Relaxed structures: Pm-3m FeNi3(100) on Pa-3 SrN2O6(100)

5 cells of FeNi3(100) on 1 of SrN2O6(100), with [02-1] along [010]; the film is strained by −1.9% and −1.9% in the plane and +2.1% along its normal. The learned potential PET-MAD placed the film on the substrate, for up to three pairs of terminations. DFT then relaxed up to 6 Å on each side of the interface, with the rest of the substrate held and the rest of the film rigid, and the same atoms of each slab alone.

The interface (20 Fe, 20 N, 60 Ni, 60 O and 10 Sr atoms), relaxed in r2SCAN+rVV10:
170
Lattice="7.684 0 0 0 7.684 0 0 0 48" pbc="T T F"
O 5.632 3.276 7.458
O 5.904 7.111 7.455
O 7.386 2.014 7.691
O 4.137 5.858 7.698
N 6.281 2.42 8.069
N 5.249 6.258 8.071
O 5.785 1.939 9.15
O 5.745 5.778 9.153
Sr 7.615 0.006 9.393
O 2.247 1.552 9.37
Sr 3.914 3.849 9.395
O 1.594 5.395 9.374
N 2.687 1.147 10.471
N 1.154 4.989 10.476
O 2.175 0.143 11.017
O 3.623 1.745 11.037
O 1.659 3.982 11.018
O 0.217 5.588 11.041
O 5.991 0.169 11.503
O 5.527 4.004 11.51
O 7.496 1.721 11.552
O 4.031 5.565 11.55
N 6.476 1.188 12.039
N 5.048 5.03 12.04
O 5.94 1.676 13.057
O 5.586 5.518 13.057
Sr 3.842 0 13.226
Sr 0 3.842 13.226
O 2.098 2.166 13.394
O 1.744 6.008 13.394
N 2.646 2.646 14.421
N 1.195 6.488 14.421
O 3.674 2.098 14.901
O 0.168 5.94 14.901
O 2.166 3.674 14.97
O 1.676 7.516 14.97
O 6.008 3.674 15.323
O 5.518 7.516 15.323
O 7.516 2.098 15.392
O 4.011 5.94 15.392
N 6.488 2.646 15.872
N 5.037 6.488 15.872
O 5.94 2.166 16.899
O 5.586 6.008 16.899
Sr 0 0 17.067
Sr 3.842 3.842 17.067
O 2.098 1.676 17.236
O 1.744 5.518 17.236
N 2.646 1.195 18.263
N 1.195 5.037 18.263
O 3.674 1.744 18.743
O 0.168 5.586 18.743
O 2.166 0.168 18.811
O 1.676 4.011 18.811
O 6.008 0.168 19.166
O 7.516 1.744 19.234
O 5.518 4.011 19.166
O 4.011 5.586 19.234
N 6.488 1.195 19.714
N 5.037 5.037 19.714
O 5.94 1.676 20.741
O 5.586 5.518 20.741
Sr 3.842 0 20.91
Sr 0 3.842 20.91
O 2.113 2.175 21.083
O 1.71 6.079 21.12
N 2.612 2.626 22.137
N 1.19 6.504 22.18
O 3.602 2.052 22.649
O 2.122 3.639 22.688
O 0.189 5.92 22.657
O 1.669 7.503 22.764
O 7.571 2.104 23.038
O 6.051 3.663 22.963
O 3.875 5.859 23.098
O 5.382 7.417 23.059
N 6.571 2.675 23.537
N 4.84 6.443 23.636
O 6.088 2.246 24.603
O 5.284 6.042 24.739
Sr 3.882 3.697 24.773
Sr 7.463 7.62 24.772
O 3.787 0.918 25.317
O 0.064 4.916 25.348
N 7.641 4.321 26.412
N 3.701 0.495 26.456
O 2.574 4.52 26.827
O 6.391 0.672 26.896
O 4.986 3.61 26.911
O 1.099 7.427 26.87
Fe 1.022 3.706 27.74
Fe 2.603 0.645 27.84
Ni 4.869 7.567 27.847
Ni 6.457 4.515 27.905
Fe 4.141 5.262 27.904
Ni 0.314 1.351 27.965
Fe 5.702 2.172 27.976
Ni 3.341 3.011 28.009
Fe 7.203 6.788 27.985
Ni 1.843 6.002 28.06
Ni 4.126 1.432 29.721
Ni 1.826 2.181 29.692
Ni 7.225 2.932 29.706
Ni 0.274 5.23 29.74
Ni 5.659 6.027 29.717
Ni 3.389 6.805 29.723
Ni 6.427 0.636 29.807
Ni 4.916 3.732 29.801
Ni 2.59 4.491 29.798
Ni 1.066 7.546 29.806
Fe 2.598 0.654 31.53
Ni 0.294 1.415 31.534
Fe 5.671 2.186 31.533
Ni 3.362 2.946 31.536
Fe 1.06 3.708 31.535
Ni 6.443 4.482 31.531
Fe 4.131 5.264 31.538
Ni 1.829 6.023 31.536
Fe 7.204 6.779 31.538
Ni 4.894 7.565 31.532
Ni 6.437 0.646 33.322
Ni 4.131 1.414 33.322
Ni 1.826 2.183 33.322
Ni 7.205 2.951 33.322
Ni 4.9 3.72 33.322
Ni 2.595 4.488 33.322
Ni 0.289 5.256 33.322
Ni 5.668 6.025 33.322
Ni 3.363 6.793 33.322
Ni 1.058 7.562 33.322
Fe 2.595 0.646 35.111
Ni 0.289 1.414 35.111
Fe 5.668 2.183 35.111
Ni 3.363 2.951 35.111
Fe 1.058 3.72 35.111
Ni 6.437 4.488 35.111
Fe 4.131 5.256 35.111
Ni 1.826 6.025 35.111
Fe 7.205 6.793 35.111
Ni 4.9 7.562 35.111
Ni 6.437 0.646 36.901
Ni 4.131 1.414 36.901
Ni 1.826 2.183 36.901
Ni 7.205 2.951 36.901
Ni 4.9 3.72 36.901
Ni 2.595 4.488 36.901
Ni 0.289 5.256 36.901
Ni 5.668 6.025 36.901
Ni 3.363 6.793 36.901
Ni 1.058 7.562 36.901
Fe 2.595 0.646 38.691
Ni 0.289 1.414 38.691
Fe 5.668 2.183 38.691
Ni 3.363 2.951 38.691
Fe 1.058 3.72 38.691
Ni 6.437 4.488 38.691
Fe 4.131 5.256 38.691
Ni 1.826 6.025 38.691
Fe 7.205 6.793 38.691
Ni 4.9 7.562 38.691
Ni 6.437 0.646 40.481
Ni 4.131 1.414 40.481
Ni 1.826 2.183 40.481
Ni 7.205 2.951 40.481
Ni 4.9 3.72 40.481
Ni 2.595 4.488 40.481
Ni 0.289 5.256 40.481
Ni 5.668 6.025 40.481
Ni 3.363 6.793 40.481
Ni 1.058 7.562 40.481

The strained slab of Pm-3m FeNi3(100) alone (20 Fe and 60 Ni atoms), relaxed in r2SCAN+rVV10:
80
Lattice="7.684 0 0 0 7.684 0 0 0 25.6" pbc="T T F"
Fe 2.448 0.801 6.51
Fe 5.522 2.338 6.51
Fe 0.911 3.875 6.51
Fe 3.985 5.412 6.51
Fe 7.058 6.948 6.51
Ni 4.753 0.033 6.632
Ni 0.143 1.57 6.632
Ni 3.217 3.106 6.632
Ni 6.29 4.643 6.632
Ni 1.68 6.18 6.632
Ni 0.911 0.033 8.337
Ni 6.29 0.801 8.337
Ni 3.985 1.57 8.337
Ni 1.68 2.338 8.337
Ni 7.058 3.106 8.337
Ni 4.753 3.875 8.337
Ni 2.448 4.643 8.337
Ni 0.143 5.412 8.337
Ni 5.522 6.18 8.337
Ni 3.216 6.948 8.337
Ni 4.753 0.033 10.13
Fe 2.448 0.801 10.114
Ni 0.143 1.57 10.13
Fe 5.522 2.338 10.114
Ni 3.216 3.106 10.13
Fe 0.911 3.875 10.114
Ni 6.29 4.643 10.13
Fe 3.985 5.412 10.114
Ni 1.68 6.18 10.13
Fe 7.058 6.948 10.114
Ni 0.911 0.033 11.905
Ni 6.29 0.801 11.905
Ni 3.985 1.57 11.905
Ni 1.68 2.338 11.905
Ni 7.058 3.106 11.905
Ni 4.753 3.875 11.905
Ni 2.448 4.643 11.905
Ni 0.143 5.412 11.905
Ni 5.522 6.18 11.905
Ni 3.216 6.948 11.905
Ni 4.753 0.033 13.695
Fe 2.448 0.801 13.695
Ni 0.143 1.57 13.695
Fe 5.522 2.338 13.695
Ni 3.216 3.106 13.695
Fe 0.911 3.875 13.695
Ni 6.29 4.643 13.695
Fe 3.985 5.412 13.695
Ni 1.68 6.18 13.695
Fe 7.058 6.948 13.695
Ni 0.911 0.033 15.485
Ni 6.29 0.801 15.485
Ni 3.985 1.57 15.485
Ni 1.68 2.338 15.485
Ni 7.058 3.106 15.485
Ni 4.753 3.875 15.485
Ni 2.448 4.643 15.485
Ni 0.143 5.412 15.485
Ni 5.522 6.18 15.485
Ni 3.216 6.948 15.485
Ni 4.753 0.033 17.274
Fe 2.448 0.801 17.274
Ni 0.143 1.57 17.274
Fe 5.522 2.338 17.274
Ni 3.216 3.106 17.274
Fe 0.911 3.875 17.274
Ni 6.29 4.643 17.274
Fe 3.985 5.412 17.274
Ni 1.68 6.18 17.274
Fe 7.058 6.948 17.274
Ni 0.911 0.033 19.064
Ni 6.29 0.801 19.064
Ni 3.985 1.57 19.064
Ni 1.68 2.338 19.064
Ni 7.058 3.106 19.064
Ni 4.753 3.875 19.064
Ni 2.448 4.643 19.064
Ni 0.143 5.412 19.064
Ni 5.522 6.18 19.064
Ni 3.216 6.948 19.064
